Relaxed structures from a DFT study of the reaction SiH2Cl2(g) → SiH2Cl* + Cl* (dissociative adsorption) at the two atoms of one dimer (bare Si and bare Si) on otherwise H-covered Si(001)-2×1, with one As atom just under the site

They can include metastable forms and reference structures, such as a clean host or a free molecule. Learned potentials proposed many of the starting structures, and made any amorphous part.

A slab (AsCl2H48Si112, net moment 1 μB), relaxed in r2SCAN+rVV10 with the first 64 atoms held:
163
Lattice="15.3748 0 0 0 15.3748 0 0 0 27.5" pbc="T T F"
H 1.922 0.789 6
H 5.766 0.789 6
H 9.609 0.789 6
H 13.453 0.789 6
H 1.922 3.055 6
H 5.766 3.055 6
H 9.609 3.055 6
H 13.453 3.055 6
H 1.922 4.633 6
H 5.766 4.633 6
H 9.609 4.633 6
H 13.453 4.633 6
H 1.922 6.899 6
H 5.766 6.899 6
H 9.609 6.899 6
H 13.453 6.899 6
H 1.922 8.476 6
H 5.766 8.476 6
H 9.609 8.476 6
H 13.453 8.476 6
H 1.922 10.742 6
H 5.766 10.742 6
H 9.609 10.742 6
H 13.453 10.742 6
H 1.922 12.32 6
H 5.766 12.32 6
H 9.609 12.32 6
H 13.453 12.32 6
H 1.922 14.586 6
H 5.766 14.586 6
H 9.609 14.586 6
H 13.453 14.586 6
Si 1.922 1.922 6.968
Si 5.766 1.922 6.968
Si 9.609 1.922 6.968
Si 13.453 1.922 6.968
Si 1.922 5.766 6.968
Si 5.766 5.766 6.968
Si 9.609 5.766 6.968
Si 13.453 5.766 6.968
Si 1.922 9.609 6.968
Si 5.766 9.609 6.968
Si 9.609 9.609 6.968
Si 13.453 9.609 6.968
Si 1.922 13.453 6.968
Si 5.766 13.453 6.968
Si 9.609 13.453 6.968
Si 13.453 13.453 6.968
Si 0 1.922 8.327
Si 3.844 1.922 8.327
Si 7.687 1.922 8.327
Si 11.531 1.922 8.327
Si 0 5.766 8.327
Si 3.844 5.766 8.327
Si 7.687 5.766 8.327
Si 11.531 5.766 8.327
Si 0 9.609 8.327
Si 3.844 9.609 8.327
Si 7.687 9.609 8.327
Si 11.531 9.609 8.327
Si 0 13.453 8.327
Si 3.844 13.453 8.327
Si 7.687 13.453 8.327
Si 11.531 13.453 8.327
Si 3.877 0 9.684
Si 7.657 0 9.685
Si 11.566 -0.001 9.685
Si 15.343 -0.001 9.682
Si 3.872 3.841 9.677
Si 7.662 3.845 9.68
Si 11.564 3.847 9.689
Si 15.343 3.844 9.684
Si 3.868 7.689 9.679
Si 7.659 7.685 9.68
Si 11.562 7.684 9.69
Si 15.341 7.688 9.684
Si 3.874 11.532 9.681
Si 7.655 11.533 9.682
Si 11.567 11.532 9.685
Si 15.343 11.531 9.684
Si 1.924 3.838 10.956
Si 9.607 3.836 10.971
Si 1.921 7.691 10.961
Si 9.604 7.695 10.971
Si 1.922 11.528 10.959
Si 9.61 11.543 10.955
Si 1.923 15.371 10.956
Si 9.612 15.37 10.96
Si 5.767 3.826 11.102
Si 13.456 3.845 11.127
Si 5.764 7.7 11.103
Si 13.455 7.689 11.129
Si 5.764 11.542 11.116
Si 13.458 11.532 11.128
Si 5.767 15.371 11.123
Si 13.457 15.368 11.124
Si 1.926 1.917 12.271
Si 9.62 1.914 12.272
Si 1.932 5.762 12.265
Si 9.66 5.767 12.28
Si 1.918 9.61 12.28
Si 9.617 9.622 12.262
Si 1.922 13.451 12.274
Si 9.609 13.455 12.278
Si 5.706 5.761 12.439
Si 5.77 1.919 12.522
Si 13.462 1.917 12.521
Si 13.469 5.767 12.523
Si 5.757 9.618 12.508
Si 13.463 9.611 12.533
Si 5.767 13.454 12.526
Si 13.454 13.452 12.53
Si 7.792 9.651 13.73
Si 0.116 1.917 13.766
Si 3.74 1.917 13.762
Si 7.808 1.905 13.755
Si 11.432 1.911 13.761
Si 0.126 5.763 13.766
Si 3.742 5.76 13.766
As 7.789 5.758 13.778
Si 11.455 5.763 13.806
Si 0.113 9.602 13.789
Si 3.74 9.615 13.761
Si 11.422 9.631 13.756
Si 0.111 13.448 13.77
Si 3.737 13.451 13.764
Si 7.794 13.457 13.768
Si 11.422 13.454 13.769
Si 8.471 7.785 14.929
Si 8.413 0.001 14.982
Si 10.815 0.001 14.984
Si 0.727 3.84 14.984
Si 3.137 3.837 14.983
Si 8.482 3.753 14.998
Si 10.855 3.815 14.997
Si 0.752 7.674 14.99
Si 3.156 7.688 14.977
Si 10.844 7.721 14.983
Si 0.723 11.53 14.997
Si 3.132 11.531 14.988
Si 8.402 11.538 14.981
Si 10.802 11.536 14.986
Si 0.723 15.371 14.986
Si 3.131 15.372 14.985
H 7.865 3.917 16.344
H 0.19 0.001 16.381
H 3.669 0 16.377
H 7.867 0.012 16.372
H 11.355 0.008 16.375
H 0.195 3.845 16.379
H 3.677 3.843 16.375
H 11.388 3.82 16.391
H 0.267 7.634 16.397
H 3.696 7.681 16.368
H 0.196 11.539 16.393
H 3.675 11.529 16.378
H 7.848 11.512 16.366
H 11.327 11.538 16.382
Cl 7.612 7.593 16.816
Si 11.572 7.947 17.196
Cl 13.262 9.148 17.192
H 11.943 6.662 17.836
H 10.557 8.638 18.024

A slab (AsCl2H48Si112, net moment 1 μB), relaxed in r2SCAN+rVV10 with the first 64 atoms held:
163
Lattice="15.3748 0 0 0 15.3748 0 0 0 27.5" pbc="T T F"
H 1.922 0.789 6
H 5.766 0.789 6
H 9.609 0.789 6
H 13.453 0.789 6
H 1.922 3.055 6
H 5.766 3.055 6
H 9.609 3.055 6
H 13.453 3.055 6
H 1.922 4.633 6
H 5.766 4.633 6
H 9.609 4.633 6
H 13.453 4.633 6
H 1.922 6.899 6
H 5.766 6.899 6
H 9.609 6.899 6
H 13.453 6.899 6
H 1.922 8.476 6
H 5.766 8.476 6
H 9.609 8.476 6
H 13.453 8.476 6
H 1.922 10.742 6
H 5.766 10.742 6
H 9.609 10.742 6
H 13.453 10.742 6
H 1.922 12.32 6
H 5.766 12.32 6
H 9.609 12.32 6
H 13.453 12.32 6
H 1.922 14.586 6
H 5.766 14.586 6
H 9.609 14.586 6
H 13.453 14.586 6
Si 1.922 1.922 6.968
Si 5.766 1.922 6.968
Si 9.609 1.922 6.968
Si 13.453 1.922 6.968
Si 1.922 5.766 6.968
Si 5.766 5.766 6.968
Si 9.609 5.766 6.968
Si 13.453 5.766 6.968
Si 1.922 9.609 6.968
Si 5.766 9.609 6.968
Si 9.609 9.609 6.968
Si 13.453 9.609 6.968
Si 1.922 13.453 6.968
Si 5.766 13.453 6.968
Si 9.609 13.453 6.968
Si 13.453 13.453 6.968
Si 0 1.922 8.327
Si 3.844 1.922 8.327
Si 7.687 1.922 8.327
Si 11.531 1.922 8.327
Si 0 5.766 8.327
Si 3.844 5.766 8.327
Si 7.687 5.766 8.327
Si 11.531 5.766 8.327
Si 0 9.609 8.327
Si 3.844 9.609 8.327
Si 7.687 9.609 8.327
Si 11.531 9.609 8.327
Si 0 13.453 8.327
Si 3.844 13.453 8.327
Si 7.687 13.453 8.327
Si 11.531 13.453 8.327
Si 3.873 -0.001 9.684
Si 7.654 0 9.684
Si 11.564 0 9.685
Si 15.339 0 9.685
Si 3.867 3.843 9.679
Si 7.651 3.841 9.673
Si 11.566 3.845 9.685
Si 15.338 3.845 9.686
Si 3.876 7.687 9.684
Si 7.661 7.688 9.683
Si 11.568 7.687 9.685
Si 15.343 7.687 9.687
Si 3.881 11.53 9.688
Si 7.657 11.533 9.683
Si 11.565 11.532 9.687
Si 15.341 11.531 9.686
Si 9.6 3.829 10.947
Si 1.918 3.843 10.961
Si 1.924 7.69 10.963
Si 9.613 7.714 10.96
Si 1.923 11.529 10.958
Si 9.609 11.529 10.957
Si 1.919 15.372 10.959
Si 9.608 15.369 10.958
Si 13.451 0 11.13
Si 5.764 3.821 11.108
Si 13.451 3.851 11.136
Si 5.771 7.711 11.122
Si 13.455 7.695 11.131
Si 5.774 11.523 11.13
Si 13.453 11.528 11.132
Si 5.763 15.364 11.122
Si 9.653 5.767 12.231
Si 1.916 1.92 12.275
Si 9.608 1.917 12.27
Si 1.931 5.766 12.276
Si 1.927 9.611 12.281
Si 9.605 9.622 12.294
Si 1.921 13.45 12.275
Si 9.608 13.449 12.274
Si 5.751 1.911 12.521
Si 13.45 1.926 12.532
Si 5.734 5.755 12.472
Si 13.453 5.778 12.537
Si 13.451 9.608 12.543
Si 5.769 13.447 12.53
Si 13.45 13.452 12.532
Si 5.803 9.615 12.552
Si 7.783 1.912 13.749
As 7.811 5.844 13.743
Si 0.107 1.923 13.774
Si 3.727 1.918 13.768
Si 11.415 1.927 13.771
Si 0.119 5.772 13.779
Si 3.747 5.762 13.78
Si 11.41 5.804 13.779
Si 7.826 9.522 13.811
Si 0.115 9.606 13.779
Si 3.754 9.615 13.759
Si 11.421 9.609 13.781
Si 0.109 13.449 13.77
Si 3.736 13.449 13.766
Si 7.799 13.434 13.772
Si 11.417 13.45 13.771
Si 8.396 3.847 14.94
Si 10.624 7.708 14.899
Si 10.809 0.001 14.987
Si 0.719 3.845 14.995
Si 3.129 3.838 14.993
Si 10.803 3.865 14.969
Si 0.759 7.689 14.991
Si 3.163 7.697 14.984
Si 0.722 11.529 14.995
Si 3.132 11.528 14.989
Si 8.399 11.497 14.986
Si 10.808 11.532 14.996
Si 0.716 15.372 14.989
Si 3.125 15.369 14.988
Si 8.401 15.37 14.987
Si 8.236 7.697 15.332
H 13.326 6.368 16.113
H 7.8 3.988 16.299
H 0.183 -0.001 16.383
H 3.663 0.001 16.38
H 7.863 0.011 16.379
H 11.342 0.009 16.382
H 0.185 3.847 16.389
H 3.669 3.837 16.385
H 11.286 3.866 16.383
H 0.278 7.681 16.401
H 3.696 7.689 16.377
H 0.189 11.533 16.389
H 3.671 11.532 16.381
H 7.874 11.532 16.384
H 11.343 11.553 16.388
Si 12.925 6.87 17.441
Cl 13.083 8.911 17.472
H 11.558 6.481 17.826
Cl 14.228 6.079 18.809

A slab (AsCl2H48Si112, net moment 1 μB), relaxed in r2SCAN+rVV10 with the first 64 atoms held:
163
Lattice="15.3748 0 0 0 15.3748 0 0 0 27.5" pbc="T T F"
H 1.922 0.789 6
H 5.766 0.789 6
H 9.609 0.789 6
H 13.453 0.789 6
H 1.922 3.055 6
H 5.766 3.055 6
H 9.609 3.055 6
H 13.453 3.055 6
H 1.922 4.633 6
H 5.766 4.633 6
H 9.609 4.633 6
H 13.453 4.633 6
H 1.922 6.899 6
H 5.766 6.899 6
H 9.609 6.899 6
H 13.453 6.899 6
H 1.922 8.476 6
H 5.766 8.476 6
H 9.609 8.476 6
H 13.453 8.476 6
H 1.922 10.742 6
H 5.766 10.742 6
H 9.609 10.742 6
H 13.453 10.742 6
H 1.922 12.32 6
H 5.766 12.32 6
H 9.609 12.32 6
H 13.453 12.32 6
H 1.922 14.586 6
H 5.766 14.586 6
H 9.609 14.586 6
H 13.453 14.586 6
Si 1.922 1.922 6.968
Si 5.766 1.922 6.968
Si 9.609 1.922 6.968
Si 13.453 1.922 6.968
Si 1.922 5.766 6.968
Si 5.766 5.766 6.968
Si 9.609 5.766 6.968
Si 13.453 5.766 6.968
Si 1.922 9.609 6.968
Si 5.766 9.609 6.968
Si 9.609 9.609 6.968
Si 13.453 9.609 6.968
Si 1.922 13.453 6.968
Si 5.766 13.453 6.968
Si 9.609 13.453 6.968
Si 13.453 13.453 6.968
Si 0 1.922 8.327
Si 3.844 1.922 8.327
Si 7.687 1.922 8.327
Si 11.531 1.922 8.327
Si 0 5.766 8.327
Si 3.844 5.766 8.327
Si 7.687 5.766 8.327
Si 11.531 5.766 8.327
Si 0 9.609 8.327
Si 3.844 9.609 8.327
Si 7.687 9.609 8.327
Si 11.531 9.609 8.327
Si 0 13.453 8.327
Si 3.844 13.453 8.327
Si 7.687 13.453 8.327
Si 11.531 13.453 8.327
Si 3.873 -0.001 9.683
Si 7.653 -0.001 9.683
Si 11.564 0 9.684
Si 15.339 0 9.685
Si 3.866 3.844 9.681
Si 7.651 3.842 9.675
Si 11.565 3.845 9.685
Si 15.338 3.845 9.686
Si 3.876 7.687 9.685
Si 7.661 7.687 9.684
Si 11.568 7.686 9.685
Si 15.343 7.687 9.687
Si 3.883 11.53 9.687
Si 7.657 11.533 9.684
Si 11.564 11.532 9.685
Si 15.342 11.532 9.685
Si 9.6 3.83 10.949
Si 1.919 -0.001 10.958
Si 1.917 3.846 10.964
Si 1.924 7.69 10.962
Si 9.615 7.711 10.962
Si 1.925 11.531 10.956
Si 9.609 11.529 10.957
Si 9.607 15.367 10.956
Si 13.451 0.001 11.129
Si 5.763 3.823 11.11
Si 13.45 3.851 11.134
Si 5.771 7.711 11.123
Si 13.455 7.692 11.131
Si 5.773 11.521 11.132
Si 13.453 11.531 11.128
Si 5.763 15.363 11.121
Si 9.66 5.766 12.24
Si 1.914 1.921 12.274
Si 9.605 1.914 12.267
Si 1.927 5.768 12.281
Si 1.93 9.613 12.276
Si 9.604 9.621 12.293
Si 9.608 13.448 12.274
Si 1.921 13.451 12.274
Si 5.749 1.91 12.519
Si 13.449 1.926 12.531
Si 5.732 5.758 12.476
Si 13.452 5.775 12.539
Si 13.452 9.611 12.534
Si 5.77 13.446 12.53
Si 13.449 13.453 12.531
Si 5.802 9.612 12.556
Si 7.78 1.91 13.747
As 7.813 5.846 13.747
Si 0.106 1.923 13.773
Si 3.726 1.917 13.767
Si 11.412 1.924 13.765
Si 0.113 5.774 13.785
Si 3.743 5.767 13.785
Si 11.418 5.798 13.793
Si 7.827 9.52 13.813
Si 0.115 9.611 13.766
Si 3.751 9.613 13.761
Si 11.425 9.613 13.776
Si 3.736 13.45 13.766
Si 7.799 13.433 13.773
Si 11.417 13.45 13.771
Si 0.108 13.451 13.768
Si 8.392 3.844 14.937
Si 10.644 7.711 14.898
Si 10.809 0.001 14.985
Si 0.72 3.844 14.994
Si 3.13 3.838 14.992
Si 10.797 3.854 14.97
Si 0.737 7.699 14.994
Si 3.144 7.7 14.99
Si 0.722 11.53 14.988
Si 3.13 11.529 14.987
Si 8.4 11.495 14.987
Si 10.809 11.531 14.995
Si 0.716 15.372 14.988
Si 3.124 15.37 14.987
Si 8.401 15.369 14.986
Si 8.254 7.699 15.335
H 7.798 3.984 16.298
H 3.662 0.002 16.38
H 7.863 0.011 16.379
H 11.341 0.012 16.38
H 0.195 3.838 16.391
H 3.668 3.834 16.384
H 11.266 3.825 16.386
H 0.228 7.716 16.394
H 3.68 7.695 16.382
H 0.186 11.529 16.381
H 3.667 11.533 16.38
H 7.877 11.53 16.386
H 11.35 11.546 16.386
H 0.182 15.373 16.382
Cl 13.238 6.143 17.389
H 10.365 6.147 17.659
Si 11.529 6.707 18.369
Cl 11.376 8.742 18.417
H 11.638 6.228 19.758
